Relaxed structures: Fm-3m Na2O(111) on P-3m1 CaMg2N2(10-11)

7 cells of Na2O(111) on 4 of CaMg2N2(10-11), with [1-21] along [2-1-1-3]; the film is strained by +4.6% and +0.9% in the plane and −1.7% along its normal. The learned potential PET-MAD placed the film on the substrate, for up to three pairs of terminations. DFT then relaxed up to 6 Å on each side of the interface, with the rest of the substrate held and the rest of the film rigid, and the same atoms of each slab alone.

The interface (28 Ca, 56 Mg, 56 N, 84 Na and 42 O atoms), relaxed in r2SCAN+rVV10:
266
Lattice="1.7616 6.768 0 -12.331 6.768 0 0 0 50.4" pbc="T T F"
Mg -3.527 2.345 7.016
Mg -0.004 2.345 7.016
Mg -8.812 9.113 7.016
Mg -5.288 9.113 7.016
N -5.287 3.3 7.552
N -1.764 3.3 7.552
N -10.572 10.068 7.552
N -7.049 10.068 7.552
Ca -7.042 5.347 7.655
Ca -3.519 5.347 7.655
Ca 0.004 5.347 7.655
Ca -8.804 12.115 7.655
N -0.003 0.382 7.987
N -8.811 7.15 7.987
N -5.288 7.15 7.987
N -1.765 7.15 7.987
Mg -1.765 1.321 8.646
Mg -10.573 8.089 8.646
Mg -7.05 8.089 8.646
Mg -3.527 8.089 8.646
Mg -5.285 3.795 9.601
Mg -1.762 3.795 9.601
Mg -10.57 10.563 9.601
Mg -7.046 10.563 9.601
N -7.046 4.746 10.267
N -3.523 4.746 10.267
N 0 4.746 10.267
N -8.807 11.514 10.267
Ca -8.809 6.635 10.469
Ca -5.285 6.635 10.469
Ca -1.762 6.635 10.469
Ca -10.57 13.403 10.469
N -1.762 1.786 10.681
N -10.57 8.554 10.681
N -7.046 8.554 10.681
N -3.523 8.554 10.681
Mg -3.524 2.745 11.3
Mg 0 2.746 11.3
Mg -8.808 9.514 11.3
Mg -5.285 9.514 11.3
Mg -7.046 5.176 12.347
Mg -3.523 5.176 12.347
Mg 0 5.176 12.347
Mg -8.808 11.944 12.347
N -8.808 6.133 13.003
N -5.285 6.133 13.003
N -1.762 6.133 13.003
N -10.569 12.9 13.003
Ca -1.762 1.266 13.182
Ca -10.569 8.034 13.182
Ca -7.046 8.034 13.182
Ca -3.523 8.034 13.182
N -3.523 3.167 13.361
N 0 3.167 13.361
N -8.808 9.935 13.361
N -5.285 9.935 13.361
Mg -5.285 4.124 14.017
Mg -1.762 4.124 14.017
Mg -10.569 10.892 14.017
Mg -7.046 10.892 14.017
Mg -8.808 6.551 15.07
Mg -5.285 6.551 15.07
Mg -1.762 6.551 15.07
Mg -10.569 13.319 15.07
N -10.569 7.508 15.726
N -7.046 7.508 15.726
N -3.523 7.508 15.726
N 0 7.508 15.726
Ca -3.523 2.642 15.905
Ca 0 2.642 15.905
Ca -8.808 9.409 15.905
Ca -5.285 9.409 15.905
N -5.285 4.543 16.084
N -1.762 4.543 16.084
N -10.569 11.311 16.084
N -7.046 11.311 16.084
Mg -7.046 5.5 16.741
Mg -3.523 5.5 16.741
Mg 0 5.5 16.741
Mg -8.808 12.268 16.741
Mg -1.762 1.159 17.794
Mg -10.569 7.927 17.794
Mg -7.046 7.927 17.794
Mg -3.523 7.927 17.794
N -3.523 2.115 18.45
N 0 2.115 18.45
N -8.808 8.883 18.45
N -5.285 8.884 18.45
Ca -5.285 4.017 18.629
Ca -1.762 4.017 18.629
Ca -10.569 10.785 18.629
Ca -7.046 10.785 18.629
N -10.569 5.918 18.808
N -7.046 5.918 18.808
N -3.523 5.918 18.808
N 0 5.918 18.808
Mg 0 0.107 19.464
Mg -8.808 6.875 19.464
Mg -5.285 6.875 19.464
Mg -1.762 6.875 19.464
Mg -3.501 2.536 20.513
Mg -0.011 2.569 20.52
Mg -8.82 9.302 20.508
Mg -5.274 9.284 20.502
N -5.289 3.476 21.13
N -1.763 3.542 21.189
N -7.043 10.231 21.18
N -10.565 10.273 21.189
Ca -7.098 5.349 21.27
Ca -3.512 5.363 21.341
Ca 0.003 5.444 21.407
Ca -8.804 12.1 21.374
N -8.831 7.3 21.525
N -5.27 7.315 21.496
N -0.008 0.536 21.576
N -1.718 7.323 21.554
Mg -7.059 8.256 22.141
Mg -3.474 8.239 22.17
Mg -10.592 8.286 22.176
Mg -1.747 1.577 22.251
Mg -5.465 3.848 23.179
Mg -1.808 4.037 23.295
Mg -10.564 10.667 23.31
Mg -6.946 10.589 23.355
N -7.064 5.072 23.663
Ca -5.317 6.634 23.725
N -3.636 4.996 23.827
N 0.023 4.962 23.945
Ca -8.789 6.673 23.87
N -8.756 11.587 23.929
Ca -12.218 6.73 24.06
Ca -1.652 6.97 24.206
N -1.878 2.114 24.308
N -7.053 8.575 24.267
N -10.649 8.684 24.261
N -3.519 8.747 24.253
Mg -0.098 2.988 25.004
Mg -3.728 3.248 24.986
Mg -8.836 9.461 25.005
Mg -5.261 8.813 25.269
Na -6.426 4.665 25.86
Na -3.483 6.026 26.188
Na 0.295 5.478 26.317
Na -8.233 11.758 26.282
Na -7.397 7.471 26.523
Na -2.217 2.082 26.648
Na -10.877 8.23 26.594
O -3.927 3.855 26.964
O -0.166 3.088 27.089
O -1.422 6.845 27.094
O -5.244 7.943 27.06
O -8.814 9.212 27.066
O -7.885 5.348 27.384
O -9.853 12.937 27.355
Na -3.075 8.565 27.494
Na -1.835 4.655 27.799
Na -6.663 9.865 27.846
Na -10.386 10.714 27.846
Na -0.804 0.791 28.087
Na -5.707 5.845 28.071
Na -9.478 6.716 28.171
Na -4.055 3.964 29.353
Na -1.463 6.998 29.402
Na -0.246 3.167 29.482
Na -5.076 8.094 29.457
Na -8.822 9.076 29.461
Na -7.842 5.119 29.651
Na -9.875 12.796 29.662
O -1.911 4.712 30.221
O -2.941 8.616 30.242
O -0.911 0.9 30.317
O -5.655 5.729 30.304
O -6.673 9.639 30.272
O -10.446 10.579 30.288
O -9.446 6.74 30.379
Na -2.497 2.481 31.028
Na 0.215 5.427 31.037
Na -3.522 6.327 31.018
Na -6.215 3.48 31.055
Na -7.254 7.392 31.057
Na -11.027 8.342 31.07
Na -8.27 11.207 31.089
Na -0.899 0.88 32.635
Na -1.906 4.748 32.635
Na -5.68 5.714 32.635
Na -9.455 6.681 32.635
Na -2.912 8.615 32.635
Na -6.687 9.582 32.635
Na -10.462 10.549 32.635
O -2.493 2.492 33.401
O -6.268 3.459 33.401
O 0.275 5.393 33.401
O -3.5 6.36 33.401
O -7.274 7.327 33.401
O -11.049 8.293 33.401
O -8.281 11.194 33.401
Na -0.312 3.137 34.166
Na -4.087 4.104 34.166
Na -7.861 5.071 34.166
Na -1.318 7.004 34.166
Na -5.093 7.971 34.166
Na -8.868 8.938 34.166
Na -9.875 12.805 34.166
Na -2.493 2.492 35.734
Na -6.268 3.458 35.734
Na 0.276 5.392 35.734
Na -3.499 6.359 35.734
Na -7.274 7.326 35.734
Na -11.049 8.293 35.734
Na -8.281 11.193 35.734
O -0.312 3.137 36.501
O -4.087 4.104 36.501
O -7.862 5.071 36.501
O -1.319 7.004 36.501
O -5.093 7.971 36.501
O -8.868 8.938 36.501
O -9.875 12.805 36.501
Na -0.899 0.881 37.265
Na -1.906 4.748 37.265
Na -5.68 5.715 37.265
Na -9.455 6.682 37.265
Na -2.912 8.616 37.265
Na -6.687 9.582 37.265
Na -10.462 10.549 37.265
Na -0.312 3.136 38.833
Na -4.087 4.103 38.833
Na -7.861 5.07 38.833
Na -1.318 7.004 38.833
Na -5.093 7.97 38.833
Na -8.868 8.937 38.833
Na -9.874 12.805 38.833
O -0.906 0.871 39.598
O -1.912 4.739 39.598
O -5.687 5.705 39.598
O -9.462 6.672 39.598
O -2.919 8.606 39.598
O -6.694 9.573 39.598
O -10.469 10.54 39.598
Na -2.494 2.481 40.351
Na -6.269 3.448 40.351
Na 0.274 5.382 40.351
Na -3.501 6.349 40.351
Na -7.276 7.316 40.351
Na -11.05 8.282 40.351
Na -8.282 11.183 40.351
Na -0.908 0.852 41.922
Na -1.915 4.72 41.922
Na -5.69 5.686 41.922
Na -9.464 6.653 41.922
Na -2.921 8.587 41.922
Na -6.696 9.554 41.922
Na -10.471 10.521 41.922
O -2.502 2.463 42.703
O 0.266 5.364 42.703
O -3.509 6.33 42.703
O -7.283 7.297 42.703
O -11.058 8.264 42.703
O -4.515 10.198 42.703
O -8.29 11.165 42.703
Na -0.324 3.09 43.493
Na -4.098 4.056 43.493
Na -7.873 5.023 43.493
Na -1.33 6.957 43.493
Na -5.105 7.924 43.493
Na -8.88 8.891 43.493
Na -9.886 12.758 43.493

The strained slab of Fm-3m Na2O(111) alone (84 Na and 42 O atoms), relaxed in r2SCAN+rVV10:
126
Lattice="1.7616 6.768 0 -12.331 6.768 0 0 0 30.24" pbc="T T F"
Na -2.492 2.572 6.575
Na -6.266 3.539 6.574
Na 0.277 5.474 6.575
Na -3.498 6.44 6.575
Na -7.273 7.407 6.575
Na -11.047 8.374 6.574
Na -8.279 11.274 6.575
O -0.315 3.194 7.354
O -4.09 4.16 7.354
O -7.865 5.127 7.354
O -1.322 7.061 7.354
O -5.097 8.027 7.354
O -8.871 8.995 7.353
O -9.878 12.863 7.354
Na -0.902 0.939 8.122
Na -1.91 4.804 8.122
Na -5.685 5.771 8.121
Na -9.459 6.738 8.122
Na -2.917 8.672 8.122
Na -6.69 9.639 8.122
Na -10.466 10.606 8.122
Na -0.319 3.175 9.698
Na -4.094 4.142 9.697
Na -7.869 5.109 9.697
Na -1.326 7.043 9.696
Na -5.101 8.008 9.697
Na -8.876 8.977 9.696
Na -9.883 12.844 9.697
O -0.908 0.914 10.466
O -1.915 4.782 10.466
O -5.69 5.748 10.466
O -9.464 6.715 10.466
O -2.921 8.649 10.466
O -6.696 9.616 10.466
O -10.471 10.583 10.466
Na -2.503 2.522 11.23
Na -6.278 3.489 11.229
Na 0.265 5.423 11.23
Na -3.509 6.389 11.23
Na -7.285 7.356 11.23
Na -11.059 8.323 11.23
Na -8.291 11.224 11.23
Na -0.914 0.892 12.804
Na -1.92 4.76 12.804
Na -5.695 5.726 12.804
Na -9.47 6.693 12.804
Na -2.927 8.627 12.804
Na -6.702 9.594 12.804
Na -10.476 10.561 12.804
O -2.508 2.504 13.57
O -6.282 3.471 13.57
O 0.261 5.405 13.57
O -3.514 6.372 13.57
O -7.289 7.339 13.57
O -11.064 8.305 13.57
O -8.296 11.206 13.57
Na -0.326 3.149 14.335
Na -4.101 4.116 14.335
Na -7.876 5.082 14.335
Na -1.333 7.016 14.335
Na -5.108 7.983 14.335
Na -8.883 8.95 14.335
Na -9.889 12.817 14.335
Na -2.507 2.504 15.903
Na -6.282 3.47 15.903
Na 0.261 5.404 15.903
Na -3.514 6.371 15.903
Na -7.289 7.338 15.903
Na -11.063 8.305 15.903
Na -8.295 11.205 15.903
O -0.327 3.149 16.669
O -4.101 4.116 16.669
O -7.876 5.082 16.669
O -1.333 7.016 16.669
O -5.108 7.983 16.669
O -8.883 8.95 16.669
O -9.889 12.817 16.669
Na -0.914 0.893 17.434
Na -1.92 4.76 17.434
Na -5.695 5.727 17.434
Na -9.47 6.694 17.434
Na -2.927 8.628 17.434
Na -6.702 9.595 17.434
Na -10.476 10.561 17.434
Na -0.326 3.148 19.002
Na -4.101 4.115 19.002
Na -7.876 5.082 19.002
Na -1.333 7.016 19.002
Na -5.108 7.982 19.002
Na -8.883 8.949 19.002
Na -9.889 12.817 19.002
O -0.92 0.883 19.767
O -1.927 4.751 19.767
O -5.702 5.717 19.767
O -9.476 6.684 19.767
O -2.933 8.618 19.767
O -6.708 9.585 19.767
O -10.483 10.552 19.767
Na -2.509 2.493 20.52
Na -6.284 3.46 20.52
Na 0.259 5.394 20.52
Na -3.515 6.361 20.52
Na -7.29 7.328 20.52
Na -11.065 8.294 20.52
Na -8.297 11.195 20.52
Na -0.923 0.864 22.091
Na -1.929 4.732 22.091
Na -5.704 5.698 22.091
Na -9.479 6.665 22.091
Na -2.936 8.599 22.091
Na -6.711 9.566 22.091
Na -10.486 10.533 22.091
O -2.517 2.475 22.872
O 0.252 5.375 22.872
O -3.523 6.342 22.872
O -7.298 7.309 22.872
O -11.073 8.276 22.872
O -4.53 10.21 22.872
O -8.305 11.177 22.872
Na -0.338 3.102 23.662
Na -4.113 4.068 23.662
Na -7.888 5.035 23.662
Na -1.345 6.969 23.662
Na -5.12 7.936 23.662
Na -8.894 8.903 23.662
Na -9.901 12.77 23.662
